Relaxed structures from a DFT study of the reaction Cl* + H* → HCl(g) (recombinative desorption) with one atom from each of two neighbouring top atoms that aren't dimerised (GeH-Cl and GeH-H) on otherwise H-covered Ge(001)-2×1, strained by −3.0% in its plane

They can include metastable forms and reference structures, such as a clean host or a free molecule. Learned potentials proposed many of the starting structures, and made any amorphous part.

A slab (Ge112H48), relaxed in r2SCAN+rVV10 with the first 64 atoms held:
160
Lattice="15.5209 0 0 0 15.5209 0 0 0 25" pbc="T T F"
H 1.94 0.792 6
H 5.82 0.792 6
H 9.701 0.792 6
H 13.581 0.792 6
H 1.94 3.088 6
H 5.82 3.088 6
H 9.701 3.088 6
H 13.581 3.088 6
H 1.94 4.672 6
H 5.82 4.672 6
H 9.701 4.672 6
H 13.581 4.672 6
H 1.94 6.968 6
H 5.82 6.968 6
H 9.701 6.968 6
H 13.581 6.968 6
H 1.94 8.552 6
H 5.82 8.552 6
H 9.701 8.552 6
H 13.581 8.552 6
H 1.94 10.849 6
H 5.82 10.849 6
H 9.701 10.849 6
H 13.581 10.849 6
H 1.94 12.433 6
H 5.82 12.433 6
H 9.701 12.433 6
H 13.581 12.433 6
H 1.94 14.729 6
H 5.82 14.729 6
H 9.701 14.729 6
H 13.581 14.729 6
Ge 1.94 1.94 7.026
Ge 5.82 1.94 7.026
Ge 9.701 1.94 7.026
Ge 13.581 1.94 7.026
Ge 1.94 5.82 7.026
Ge 5.82 5.82 7.026
Ge 9.701 5.82 7.026
Ge 13.581 5.82 7.026
Ge 1.94 9.701 7.026
Ge 5.82 9.701 7.026
Ge 9.701 9.701 7.026
Ge 13.581 9.701 7.026
Ge 1.94 13.581 7.026
Ge 5.82 13.581 7.026
Ge 9.701 13.581 7.026
Ge 13.581 13.581 7.026
Ge 0 1.94 8.47
Ge 3.88 1.94 8.47
Ge 7.76 1.94 8.47
Ge 11.641 1.94 8.47
Ge 0 5.82 8.47
Ge 3.88 5.82 8.47
Ge 7.76 5.82 8.47
Ge 11.641 5.82 8.47
Ge 0 9.701 8.47
Ge 3.88 9.701 8.47
Ge 7.76 9.701 8.47
Ge 11.641 9.701 8.47
Ge 0 13.581 8.47
Ge 3.88 13.581 8.47
Ge 7.76 13.581 8.47
Ge 11.641 13.581 8.47
Ge 3.908 0 9.908
Ge 7.731 0 9.909
Ge 11.67 0 9.908
Ge 15.492 0 9.908
Ge 3.91 3.881 9.908
Ge 7.732 3.88 9.908
Ge 11.669 3.881 9.908
Ge 15.492 3.88 9.908
Ge 3.909 7.76 9.909
Ge 7.732 7.76 9.909
Ge 11.67 7.761 9.908
Ge 15.493 7.762 9.909
Ge 3.91 11.64 9.908
Ge 7.732 11.64 9.909
Ge 11.669 11.641 9.908
Ge 15.493 11.641 9.908
Ge 1.94 0 11.278
Ge 9.701 0 11.278
Ge 1.941 3.881 11.279
Ge 9.701 3.88 11.278
Ge 1.941 7.761 11.277
Ge 9.702 7.76 11.278
Ge 1.94 11.642 11.278
Ge 9.701 11.639 11.279
Ge 5.82 0.001 11.425
Ge 13.581 0 11.423
Ge 5.821 3.88 11.424
Ge 13.581 3.879 11.423
Ge 5.821 7.759 11.425
Ge 13.581 7.761 11.424
Ge 5.82 11.641 11.425
Ge 13.581 11.642 11.423
Ge 1.939 1.94 12.679
Ge 9.699 1.941 12.679
Ge 1.942 5.821 12.68
Ge 9.7 5.821 12.678
Ge 1.939 9.701 12.678
Ge 9.7 9.699 12.681
Ge 1.939 13.581 12.68
Ge 9.703 13.58 12.678
Ge 5.819 1.941 12.909
Ge 13.579 1.939 12.906
Ge 5.821 5.819 12.909
Ge 13.582 5.82 12.905
Ge 5.819 9.7 12.907
Ge 13.582 9.702 12.906
Ge 5.821 13.581 12.908
Ge 13.582 13.582 12.908
Ge 0.092 1.94 14.244
Ge 3.783 1.941 14.246
Ge 7.855 1.939 14.247
Ge 11.545 1.941 14.244
Ge 0.095 5.821 14.244
Ge 3.786 5.819 14.247
Ge 7.856 5.819 14.248
Ge 11.548 5.821 14.244
Ge 0.094 9.701 14.245
Ge 3.784 9.7 14.244
Ge 7.854 9.7 14.248
Ge 11.546 9.699 14.246
Ge 0.096 13.58 14.248
Ge 3.785 13.581 14.246
Ge 7.857 13.58 14.243
Ge 11.546 13.581 14.245
Ge 0.697 3.881 15.549
Ge 10.943 3.881 15.549
Ge 3.181 11.64 15.549
Ge 8.46 11.642 15.55
Ge 10.94 11.64 15.549
Ge 0.698 0.002 15.553
Ge 3.181 0.001 15.552
Ge 10.941 0.001 15.551
Ge 3.179 3.88 15.554
Ge 8.463 3.879 15.552
Ge 0.699 7.761 15.552
Ge 3.181 7.761 15.551
Ge 8.46 7.759 15.553
Ge 10.94 7.759 15.553
Ge 0.701 11.64 15.552
Ge 8.461 15.518 15.551
H 0.121 0.003 16.977
H 3.76 0.004 16.975
H 11.519 0.003 16.974
H 0.116 3.88 16.97
H 3.759 3.879 16.977
H 7.887 3.878 16.977
H 11.526 3.883 16.97
H 0.125 7.76 16.976
H 3.76 7.764 16.973
H 7.873 7.755 16.973
H 11.523 7.76 16.975
H 0.124 11.636 16.976
H 3.764 11.637 16.971
H 7.886 11.644 16.975
H 11.516 11.645 16.973
H 7.885 15.513 16.975
